Relaxed structures from a DFT study of Os on Si's site in SiC (P63mc)

They can include metastable forms and reference structures, such as a clean host or a free molecule. Learned potentials proposed many of the starting structures, and made any amorphous part.

A periodic cell (C200OsSi199, charge -1, net moment 1 μB), relaxed in HSE06:
400
Lattice="15.3638 0 0 -7.6819 13.3055 0 0 0 20.1123" pbc="T T T"
Si 3.067 0.004 0.001
Si 6.144 0.002 0
Si 9.22 0.002 0
Si 12.297 0.004 0.001
Si 7.682 2.663 -0.002
Si 0 5.316 0.001
Si -1.537 7.981 0
Si 1.537 7.981 0
Si 4.61 7.983 -0.002
Si 10.753 7.983 -0.002
Si -3.075 10.645 0
Si 0 10.645 0
Si 3.075 10.645 0
C 1.626 2.714 1.835
C 13.737 2.713 1.835
C 7.681 13.202 1.835
C 3.073 0 1.889
C 6.146 -0.001 1.887
C 9.217 -0.001 1.887
C 12.29 0 1.889
C 4.63 2.665 1.881
C 7.682 2.662 1.884
C 10.733 2.665 1.881
C 0 5.323 1.889
C 3.086 5.339 1.881
C 6.147 5.324 1.884
C 9.216 5.324 1.884
C 12.277 5.339 1.881
C -4.61 7.983 1.884
C -1.536 7.985 1.887
C 1.536 7.985 1.887
C 4.609 7.983 1.884
C 7.682 7.981 1.884
C -3.072 10.644 1.887
C 0 10.645 1.886
C 3.071 10.644 1.887
C 6.138 10.625 1.881
C 9.225 10.625 1.881
Os 0 1.775 2.528
Si 3.092 1.782 2.516
Si 6.151 1.775 2.513
Si 9.213 1.775 2.513
Si 12.271 1.782 2.516
Si -1.553 4.448 2.516
Si 1.553 4.449 2.516
Si 4.611 4.437 2.512
Si 7.682 4.436 2.512
Si 10.753 4.437 2.513
Si -3.077 7.101 2.513
Si 0 7.094 2.514
Si 3.076 7.101 2.513
Si 6.146 7.096 2.512
Si 9.218 7.096 2.512
Si -4.608 9.753 2.513
Si -1.537 9.758 2.514
Si 1.536 9.758 2.514
Si 4.607 9.753 2.513
Si 7.682 9.756 2.513
Si -6.143 12.398 2.516
Si -3.075 12.42 2.514
Si 0 12.419 2.514
Si 3.075 12.42 2.514
Si 6.142 12.398 2.516
C 3.073 1.777 4.411
C 6.146 1.775 4.407
C 9.217 1.775 4.407
C 12.29 1.777 4.411
C -1.539 4.435 4.411
C 1.538 4.435 4.411
C 4.61 4.436 4.406
C 7.682 4.436 4.405
C 10.754 4.436 4.406
C -3.074 7.097 4.407
C 0 7.095 4.408
C 3.073 7.097 4.407
C 6.145 7.097 4.405
C 9.218 7.096 4.406
C -4.609 9.757 4.407
C -1.537 9.758 4.407
C 1.536 9.758 4.407
C 4.609 9.757 4.407
C 7.682 9.757 4.406
C -6.148 12.417 4.411
C -3.074 12.419 4.408
C 0 12.419 4.407
C 3.074 12.419 4.408
C 6.147 12.418 4.411
C 0 1.774 4.586
Si 3.067 0.004 5.027
Si 6.144 0.001 5.026
Si 9.219 0.001 5.026
Si 12.297 0.004 5.027
Si 4.606 2.661 5.027
Si 7.682 2.661 5.026
Si 10.757 2.661 5.027
Si -3.071 5.32 5.027
Si 0 5.316 5.027
Si 3.071 5.32 5.027
Si 6.145 5.322 5.026
Si 9.219 5.322 5.026
Si -4.609 7.984 5.026
Si -1.536 7.982 5.026
Si 1.536 7.982 5.026
Si 4.609 7.984 5.026
Si 7.682 7.984 5.026
Si -6.147 10.647 5.027
Si -3.074 10.646 5.026
Si 0 10.645 5.026
Si 3.074 10.646 5.026
Si 6.146 10.647 5.027
Si 0 0.005 5.054
Si -1.533 2.659 5.054
Si 1.532 2.659 5.054
C 3.072 0.001 6.917
C 6.145 0.001 6.914
C 9.218 0.001 6.914
C 12.291 0.001 6.917
C 1.552 2.67 6.945
C 4.611 2.663 6.917
C 7.682 2.662 6.914
C 10.752 2.663 6.917
C 13.812 2.67 6.945
C 0 5.322 6.917
C 3.075 5.324 6.917
C 6.146 5.323 6.914
C 9.217 5.323 6.914
C 12.288 5.324 6.917
C -4.61 7.983 6.914
C -1.537 7.983 6.914
C 1.536 7.983 6.914
C 4.609 7.983 6.914
C 7.682 7.983 6.914
C -3.073 10.645 6.914
C 0 10.645 6.914
C 3.073 10.645 6.914
C 6.145 10.642 6.917
C 9.218 10.642 6.917
C 7.682 13.288 6.945
Si 1.534 0.888 7.548
Si 4.608 0.888 7.542
Si 7.682 0.888 7.541
Si 10.756 0.888 7.542
Si 13.829 0.888 7.548
Si 0 3.547 7.548
Si 6.146 3.548 7.542
Si 9.217 3.548 7.542
Si -1.537 6.208 7.542
Si 1.536 6.208 7.542
Si 4.609 6.21 7.542
Si 7.682 6.21 7.541
Si 10.754 6.21 7.542
Si -3.073 8.871 7.541
Si 0 8.87 7.541
Si 3.073 8.871 7.541
Si 6.145 8.87 7.542
Si 9.218 8.87 7.542
Si -4.611 11.532 7.542
Si -1.537 11.532 7.541
Si 1.537 11.532 7.541
Si 4.61 11.532 7.542
Si 3.078 3.552 7.555
Si 12.285 3.552 7.555
Si 7.682 11.525 7.555
C 1.537 0.887 9.442
C 4.609 0.888 9.436
C 7.682 0.888 9.434
C 10.754 0.888 9.436
C 13.826 0.887 9.442
C 0 3.55 9.442
C 6.146 3.549 9.435
C 9.217 3.549 9.435
C 3.078 3.552 9.446
C 12.285 3.552 9.446
C -1.538 6.21 9.436
C 1.537 6.21 9.436
C 4.61 6.21 9.435
C 7.682 6.21 9.434
C 10.753 6.21 9.435
C -3.073 8.871 9.434
C 0 8.871 9.434
C 3.073 8.871 9.434
C 6.145 8.869 9.435
C 9.218 8.869 9.435
C -4.61 11.531 9.436
C -1.537 11.532 9.434
C 1.536 11.532 9.434
C 4.609 11.531 9.436
C 7.682 11.525 9.446
Si 3.072 0 10.057
Si 6.145 0.001 10.054
Si 9.218 0.001 10.054
Si 12.291 0 10.057
Si -1.538 2.662 10.057
Si 1.538 2.662 10.057
Si 4.611 2.662 10.059
Si 7.682 2.662 10.055
Si 10.752 2.662 10.059
Si -3.075 5.324 10.059
Si 0 5.323 10.057
Si 3.074 5.324 10.059
Si 6.146 5.323 10.055
Si 9.218 5.323 10.055
Si -4.61 7.983 10.055
Si -1.537 7.983 10.054
Si 1.536 7.983 10.054
Si 4.609 7.983 10.055
Si 7.682 7.983 10.055
Si -6.145 10.643 10.059
Si -3.073 10.645 10.054
Si 0 10.645 10.054
Si 3.073 10.645 10.054
Si 6.145 10.643 10.059
Si -7.682 13.304 10.057
C 0 -0.001 11.943
C 3.074 0 11.943
C 6.146 0 11.941
C 9.217 0 11.941
C 12.289 0 11.943
C -1.537 2.662 11.943
C 1.537 2.662 11.943
C 4.611 2.661 11.944
C 7.682 2.661 11.941
C 10.753 2.661 11.944
C -3.073 5.324 11.944
C 0 5.324 11.943
C 3.073 5.324 11.944
C 6.145 5.323 11.941
C 9.218 5.323 11.941
C -4.609 7.984 11.941
C -1.537 7.984 11.941
C 1.536 7.984 11.941
C 4.609 7.984 11.941
C 7.682 7.983 11.941
C -6.144 10.643 11.944
C -3.072 10.644 11.941
C 0 10.645 11.941
C 3.072 10.644 11.941
C 6.144 10.643 11.944
Si 0 1.774 12.571
Si 3.073 1.774 12.571
Si 6.146 1.773 12.571
Si 9.217 1.773 12.571
Si 12.29 1.774 12.571
Si -1.537 4.436 12.571
Si 1.536 4.436 12.571
Si 4.609 4.436 12.571
Si 7.682 4.435 12.57
Si 10.754 4.436 12.571
Si -3.073 7.098 12.571
Si 0 7.097 12.57
Si 3.072 7.098 12.571
Si 6.145 7.097 12.57
Si 9.218 7.097 12.57
Si -4.608 9.757 12.571
Si -1.536 9.758 12.57
Si 1.536 9.758 12.57
Si 4.608 9.757 12.571
Si 7.682 9.757 12.571
Si -6.146 12.419 12.571
Si -3.072 12.418 12.57
Si 0 12.419 12.57
Si 3.072 12.418 12.57
Si 6.145 12.419 12.571
C 0 1.774 14.46
C 3.073 1.774 14.46
C 6.147 1.773 14.46
C 9.217 1.773 14.46
C 12.29 1.774 14.46
C -1.537 4.436 14.46
C 1.536 4.436 14.46
C 4.609 4.436 14.461
C 7.682 4.435 14.461
C 10.754 4.436 14.461
C -3.073 7.098 14.46
C 0 7.098 14.461
C 3.072 7.098 14.46
C 6.145 7.097 14.461
C 9.218 7.097 14.461
C -4.608 9.757 14.46
C -1.536 9.758 14.462
C 1.536 9.758 14.462
C 4.607 9.757 14.46
C 7.682 9.757 14.461
C -6.145 12.418 14.46
C -3.072 12.418 14.461
C 0 12.418 14.462
C 3.071 12.418 14.461
C 6.144 12.418 14.46
Si 0 0 15.083
Si 3.073 0 15.082
Si 6.145 0 15.084
Si 9.218 0 15.084
Si 12.29 0 15.082
Si -1.537 2.661 15.083
Si 1.536 2.661 15.083
Si 4.61 2.66 15.081
Si 7.682 2.661 15.083
Si 10.753 2.66 15.081
Si -3.073 5.324 15.081
Si 0 5.324 15.082
Si 3.072 5.324 15.081
Si 6.145 5.322 15.083
Si 9.218 5.322 15.083
Si -4.609 7.984 15.083
Si -1.536 7.984 15.084
Si 1.536 7.984 15.084
Si 4.608 7.984 15.083
Si 7.682 7.984 15.083
Si -6.144 10.644 15.081
Si -3.073 10.645 15.084
Si 0 10.645 15.085
Si 3.072 10.645 15.084
Si 6.144 10.644 15.081
C 3.074 -0.001 16.964
C 6.146 0 16.969
C 9.218 0 16.969
C 12.289 -0.001 16.964
C -1.538 2.662 16.964
C 1.538 2.662 16.964
C 4.612 2.66 16.962
C 7.682 2.661 16.968
C 10.751 2.66 16.962
C -3.073 5.326 16.962
C 0 5.325 16.964
C 3.073 5.326 16.962
C 6.145 5.323 16.967
C 9.218 5.323 16.967
C -4.609 7.984 16.968
C -1.537 7.984 16.969
C 1.536 7.984 16.969
C 4.609 7.984 16.968
C 7.682 7.983 16.967
C -6.143 10.643 16.962
C -3.073 10.645 16.969
C 0 10.645 16.97
C 3.072 10.645 16.969
C 6.142 10.643 16.962
C -7.682 13.304 16.964
Si 1.538 0.886 17.596
Si 4.608 0.888 17.599
Si 7.682 0.887 17.599
Si 10.756 0.888 17.599
Si 13.825 0.886 17.596
Si 6.145 3.548 17.597
Si 9.218 3.548 17.597
Si 0 3.551 17.596
Si 3.077 3.551 17.592
Si 12.286 3.551 17.592
Si -1.536 6.208 17.599
Si 1.536 6.208 17.599
Si 4.609 6.209 17.597
Si 7.682 6.21 17.598
Si 10.755 6.209 17.597
Si -3.073 8.871 17.599
Si 0 8.87 17.6
Si 3.073 8.871 17.599
Si 6.145 8.871 17.597
Si 9.218 8.871 17.597
Si -4.61 11.533 17.599
Si -1.537 11.532 17.6
Si 1.536 11.532 17.6
Si 4.61 11.533 17.599
Si 7.682 11.526 17.592
C 1.542 0.884 19.477
C 4.609 0.888 19.49
C 7.682 0.887 19.49
C 10.755 0.888 19.49
C 13.821 0.884 19.477
C 6.147 3.549 19.487
C 9.216 3.549 19.487
C 0 3.555 19.477
C 3.083 3.554 19.467
C 12.28 3.554 19.467
C -1.537 6.209 19.49
C 1.536 6.209 19.49
C 4.61 6.211 19.487
C 7.682 6.21 19.488
C 10.753 6.211 19.487
C -3.073 8.871 19.49
C 0 8.87 19.491
C 3.072 8.871 19.49
C 6.145 8.869 19.487
C 9.219 8.869 19.487
C -4.61 11.532 19.49
C -1.537 11.532 19.491
C 1.536 11.532 19.491
C 4.609 11.532 19.49
C 7.682 11.52 19.467
Si 0 0.007 20.103
Si -1.531 2.658 20.103
Si 1.531 2.658 20.103
Si 4.606 2.665 20.106
Si 10.757 2.665 20.106
Si 3.074 5.318 20.106
Si 6.145 5.323 20.109
Si 9.218 5.322 20.109
Si 12.289 5.318 20.106
Si 7.682 7.984 20.109
Si 6.15 10.645 20.106
Si 9.214 10.645 20.106

A periodic cell (C200OsSi199, charge +1, net moment 1 μB), relaxed in DD-r2SCAN (15.1% exact exchange):
400
Lattice="15.3472 0 0 -7.6736 13.2911 0 0 0 20.0951" pbc="T T T"
C 3.059 0.003 1.871
C 6.139 -0.001 1.904
C 9.218 0.003 1.871
C 12.279 0 1.881
C 15.345 0 1.881
C -1.535 2.658 1.882
C 1.533 2.658 1.882
C 4.599 2.663 1.88
C 7.678 2.663 1.88
C 10.744 2.658 1.882
C -3.069 5.315 1.882
C -0.001 5.315 1.882
C 3.067 5.317 1.881
C 6.139 5.317 1.884
C 9.21 5.317 1.881
C -1.535 7.972 1.881
C 1.534 7.971 1.88
C 4.604 7.974 1.883
C 7.673 7.974 1.883
C 10.743 7.971 1.88
C -3.072 10.621 1.873
C 0.002 10.621 1.873
C 3.07 10.631 1.882
C 6.139 10.632 1.882
C 9.207 10.631 1.882
Si -0.002 1.772 2.509
Si 3.064 1.773 2.505
Si 6.139 1.796 2.478
Si 9.213 1.773 2.505
Si 12.279 1.772 2.509
Si -1.535 4.429 2.51
Si 1.533 4.431 2.51
Si 4.601 4.438 2.508
Si 7.676 4.438 2.508
Si 10.744 4.431 2.51
Si -3.07 7.085 2.509
Si 0 7.085 2.509
Si 3.069 7.088 2.509
Si 6.139 7.091 2.511
Si 9.208 7.088 2.509
Si -4.609 9.739 2.505
Si -1.535 9.74 2.506
Si 1.539 9.739 2.505
Si 4.605 9.745 2.51
Si 7.672 9.745 2.51
Si -6.146 12.403 2.504
Si -3.096 12.39 2.467
Si 0.026 12.39 2.467
Si 3.076 12.403 2.504
Si 6.139 12.404 2.508
C -0.002 1.771 4.401
C 3.064 1.772 4.4
C 9.213 1.772 4.4
C 12.28 1.771 4.401
C 6.139 1.875 4.394
C -1.535 4.429 4.402
C 1.534 4.43 4.402
C 4.598 4.449 4.401
C 7.68 4.449 4.401
C 10.744 4.43 4.402
C -3.071 7.084 4.401
C 0.001 7.084 4.401
C 3.07 7.089 4.4
C 6.139 7.091 4.402
C 9.207 7.089 4.4
C -4.615 9.731 4.398
C -1.535 9.735 4.401
C 1.545 9.731 4.398
C 4.605 9.746 4.401
C 7.672 9.746 4.401
C -3.139 12.346 4.364
C 0.069 12.346 4.364
C -6.149 12.401 4.398
C 3.079 12.401 4.398
C 6.139 12.403 4.4
Si 3.031 0.01 5.035
Os 6.139 0.008 4.976
Si 9.246 0.01 5.035
Si 12.285 0.002 5.025
Si 15.339 0.002 5.025
Si -1.535 2.659 5.024
Si 1.524 2.662 5.025
Si 4.563 2.696 5.039
Si 7.714 2.696 5.039
Si 10.753 2.662 5.025
Si -3.068 5.313 5.024
Si -0.002 5.313 5.024
Si 3.061 5.325 5.027
Si 6.139 5.326 5.027
Si 9.217 5.325 5.027
Si -1.535 7.96 5.025
Si 1.536 7.963 5.025
Si 4.604 7.975 5.024
Si 7.673 7.975 5.024
Si 10.741 7.963 5.025
Si -3.082 10.581 5.038
Si 0.012 10.581 5.038
Si 3.075 10.627 5.024
Si 6.139 10.631 5.023
Si 9.203 10.627 5.024
C 3.063 0 6.91
C 9.214 0 6.91
C 12.28 0 6.907
C 15.345 0 6.907
C -1.535 2.658 6.908
C 1.533 2.659 6.909
C 4.596 2.666 6.915
C 7.681 2.666 6.915
C 10.745 2.659 6.909
C -3.069 5.316 6.908
C -0.001 5.316 6.908
C 3.066 5.32 6.909
C 6.139 5.318 6.908
C 9.211 5.32 6.909
C -4.604 7.974 6.908
C -1.535 7.973 6.909
C 1.534 7.974 6.908
C 4.604 7.975 6.907
C 7.673 7.975 6.907
C -6.139 10.633 6.906
C -3.071 10.629 6.913
C 0.001 10.629 6.913
C 3.069 10.633 6.906
C 6.139 10.633 6.907
C 6.139 0.021 6.952
Si 1.524 0.889 7.542
Si 10.753 0.889 7.542
Si 13.812 0.887 7.539
Si -0.003 3.546 7.539
Si 12.28 3.546 7.539
Si 3.06 3.553 7.545
Si 6.139 3.551 7.543
Si 9.217 3.553 7.545
Si -1.535 6.2 7.54
Si 1.532 6.203 7.541
Si 4.603 6.205 7.539
Si 7.675 6.205 7.539
Si 10.745 6.203 7.541
Si -3.071 8.852 7.544
Si 0.001 8.852 7.544
Si 3.07 8.86 7.538
Si 6.139 8.861 7.538
Si 9.207 8.86 7.538
Si -4.609 11.517 7.541
Si -1.535 11.495 7.549
Si 1.539 11.517 7.541
Si 4.606 11.518 7.538
Si 7.672 11.518 7.538
Si 4.572 0.904 7.558
Si 7.705 0.904 7.558
C 1.533 0.887 9.428
C 4.599 0.891 9.437
C 7.678 0.891 9.437
C 10.744 0.887 9.428
C 13.812 0.887 9.427
C -0.001 3.545 9.427
C 3.067 3.547 9.431
C 6.139 3.545 9.429
C 9.211 3.547 9.431
C 12.278 3.545 9.427
C -1.535 6.203 9.428
C 1.533 6.204 9.428
C 4.603 6.203 9.427
C 7.674 6.203 9.427
C 10.744 6.204 9.428
C -3.069 8.861 9.429
C -0.001 8.861 9.429
C 3.069 8.862 9.427
C 6.139 8.861 9.426
C 9.208 8.862 9.427
C -4.605 11.521 9.427
C -1.535 11.522 9.43
C 1.535 11.521 9.427
C 4.604 11.52 9.426
C 7.673 11.52 9.426
Si 4.604 7.976 10.049
Si 7.673 7.976 10.049
Si 3.071 10.633 10.05
Si 6.139 10.633 10.049
Si 9.206 10.633 10.05
Si 3.064 0 10.055
Si 6.139 0.005 10.053
Si 9.213 0 10.055
Si 12.279 0 10.05
Si 15.345 0 10.05
Si -1.535 2.659 10.05
Si 1.532 2.66 10.052
Si 4.602 2.666 10.056
Si 7.676 2.666 10.056
Si 10.745 2.66 10.052
Si -3.069 5.317 10.05
Si -0.001 5.317 10.05
Si 3.068 5.32 10.052
Si 6.139 5.32 10.05
Si 9.209 5.32 10.052
Si -4.605 7.975 10.051
Si -1.535 7.974 10.052
Si 1.535 7.975 10.051
Si -3.073 10.632 10.052
Si 0.003 10.632 10.052
C 0 0 11.932
C 3.068 0.001 11.934
C 6.139 0.002 11.932
C 9.209 0.001 11.934
C 12.278 0 11.932
C -1.535 2.659 11.932
C 1.534 2.659 11.933
C 4.604 2.661 11.935
C 7.674 2.661 11.935
C 10.743 2.659 11.933
C -3.07 5.317 11.932
C 0 5.317 11.932
C 3.069 5.318 11.933
C 6.139 5.318 11.932
C 9.208 5.318 11.933
C -4.605 7.976 11.933
C -1.535 7.975 11.933
C 1.535 7.976 11.933
C 4.604 7.976 11.932
C 7.673 7.976 11.932
C -6.139 10.634 11.932
C -3.069 10.634 11.932
C -0.001 10.634 11.932
C 3.069 10.634 11.932
C 6.139 10.633 11.931
Si -0.001 1.773 12.561
Si 3.068 1.774 12.562
Si 6.139 1.775 12.563
Si 9.209 1.774 12.562
Si 12.278 1.773 12.561
Si -1.535 4.431 12.561
Si 1.534 4.432 12.561
Si 4.604 4.433 12.563
Si 7.673 4.433 12.563
Si 10.743 4.432 12.561
Si -3.07 7.089 12.561
Si 0 7.089 12.561
Si 3.07 7.09 12.561
Si 6.139 7.09 12.561
Si 9.208 7.09 12.561
Si -4.605 9.747 12.561
Si -1.535 9.747 12.561
Si 1.535 9.747 12.561
Si 4.604 9.747 12.561
Si 7.673 9.747 12.561
Si -6.141 12.405 12.562
Si -3.07 12.406 12.562
Si 0 12.406 12.562
Si 3.071 12.405 12.562
Si 6.139 12.405 12.561
C -1.535 4.431 14.45
C -3.07 7.089 14.45
C 0 7.089 14.45
C -4.604 9.747 14.45
C -1.535 9.747 14.45
C 1.534 9.747 14.45
C 4.604 9.747 14.45
C 7.673 9.747 14.45
C 6.139 12.405 14.45
C 0 1.772 14.45
C 3.069 1.773 14.451
C 6.139 1.773 14.451
C 9.208 1.773 14.451
C 12.278 1.772 14.45
C 1.535 4.431 14.45
C 4.604 4.431 14.451
C 7.673 4.431 14.451
C 10.743 4.431 14.45
C 3.069 7.089 14.45
C 6.139 7.089 14.45
C 9.208 7.089 14.45
C -6.139 12.405 14.45
C -3.07 12.406 14.45
C 0 12.406 14.45
C 3.069 12.405 14.45
Si -0.001 0 15.07
Si 3.069 0.001 15.07
Si 6.139 0.001 15.07
Si 9.208 0.001 15.07
Si 12.278 0 15.07
Si -1.535 2.659 15.07
Si 1.534 2.659 15.07
Si 4.604 2.659 15.071
Si 7.674 2.659 15.071
Si 10.743 2.659 15.07
Si -3.07 5.317 15.07
Si 0 5.317 15.07
Si 3.069 5.317 15.07
Si 6.139 5.318 15.071
Si 9.208 5.317 15.07
Si -4.605 7.975 15.07
Si -1.535 7.974 15.069
Si 1.535 7.975 15.07
Si 4.604 7.975 15.07
Si 7.673 7.975 15.07
Si -6.14 10.633 15.07
Si -3.07 10.633 15.07
Si 0 10.633 15.07
Si 3.07 10.633 15.07
Si 6.139 10.633 15.07
C -0.001 0 16.954
C 3.069 0 16.955
C 6.139 0 16.955
C 9.208 0 16.955
C 12.278 0 16.954
C -1.535 2.658 16.954
C 1.534 2.659 16.954
C 4.604 2.659 16.955
C 7.673 2.659 16.955
C 10.743 2.659 16.954
C -3.07 5.316 16.954
C 0 5.316 16.954
C 3.069 5.317 16.955
C 6.139 5.317 16.955
C 9.208 5.317 16.955
C -4.605 7.974 16.954
C -1.535 7.974 16.953
C 1.535 7.974 16.954
C 4.604 7.975 16.955
C 7.673 7.975 16.955
C -6.14 10.632 16.954
C -3.07 10.633 16.955
C 0 10.633 16.955
C 3.07 10.632 16.954
C 6.139 10.633 16.954
Si 1.533 0.887 17.578
Si 4.604 0.886 17.579
Si 7.673 0.886 17.579
Si 10.745 0.887 17.578
Si 13.812 0.886 17.58
Si -0.001 3.545 17.581
Si 3.068 3.545 17.58
Si 6.139 3.546 17.58
Si 9.209 3.545 17.58
Si 12.278 3.545 17.581
Si -1.535 6.202 17.581
Si 1.534 6.202 17.581
Si 4.604 6.203 17.582
Si 7.673 6.203 17.582
Si 10.743 6.202 17.581
Si -3.07 8.859 17.578
Si 0 8.859 17.578
Si 3.069 8.86 17.581
Si 6.139 8.861 17.582
Si 9.208 8.86 17.581
Si -4.606 11.518 17.579
Si -1.535 11.519 17.579
Si 1.536 11.518 17.579
Si 4.604 11.519 17.581
Si 7.673 11.519 17.581
C 1.531 0.887 19.469
C 4.604 0.886 19.474
C 7.674 0.886 19.474
C 10.746 0.887 19.469
C 13.812 0.886 19.471
C -0.001 3.544 19.472
C 3.068 3.545 19.472
C 6.139 3.545 19.473
C 9.21 3.545 19.472
C 12.278 3.544 19.472
C -1.535 6.201 19.472
C 1.534 6.201 19.472
C 4.604 6.202 19.473
C 7.674 6.202 19.473
C 10.743 6.201 19.472
C -3.07 8.857 19.469
C 0 8.857 19.469
C 3.069 8.86 19.472
C 6.139 8.86 19.473
C 9.208 8.86 19.472
C -4.605 11.518 19.47
C -1.535 11.518 19.474
C 1.535 11.518 19.47
C 4.604 11.519 19.472
C 7.673 11.519 19.472
Si 3.063 0.001 20.081
Si 6.139 0 20.085
Si 9.214 0.001 20.081
Si 12.279 0 20.09
Si 15.345 0 20.09
Si -1.535 2.658 20.091
Si 1.532 2.659 20.09
Si 4.601 2.661 20.085
Si 7.676 2.661 20.085
Si 10.745 2.659 20.09
Si -3.069 5.316 20.091
Si -0.001 5.316 20.091
Si 3.068 5.317 20.091
Si 6.139 5.318 20.092
Si 9.209 5.317 20.091
Si -1.535 7.971 20.09
Si 1.535 7.972 20.09
Si 4.604 7.974 20.092
Si 7.673 7.974 20.092
Si 10.742 7.972 20.09
Si -3.072 10.626 20.082
Si 0.002 10.626 20.082
Si 3.071 10.631 20.09
Si 6.139 10.632 20.092
Si 9.207 10.631 20.09
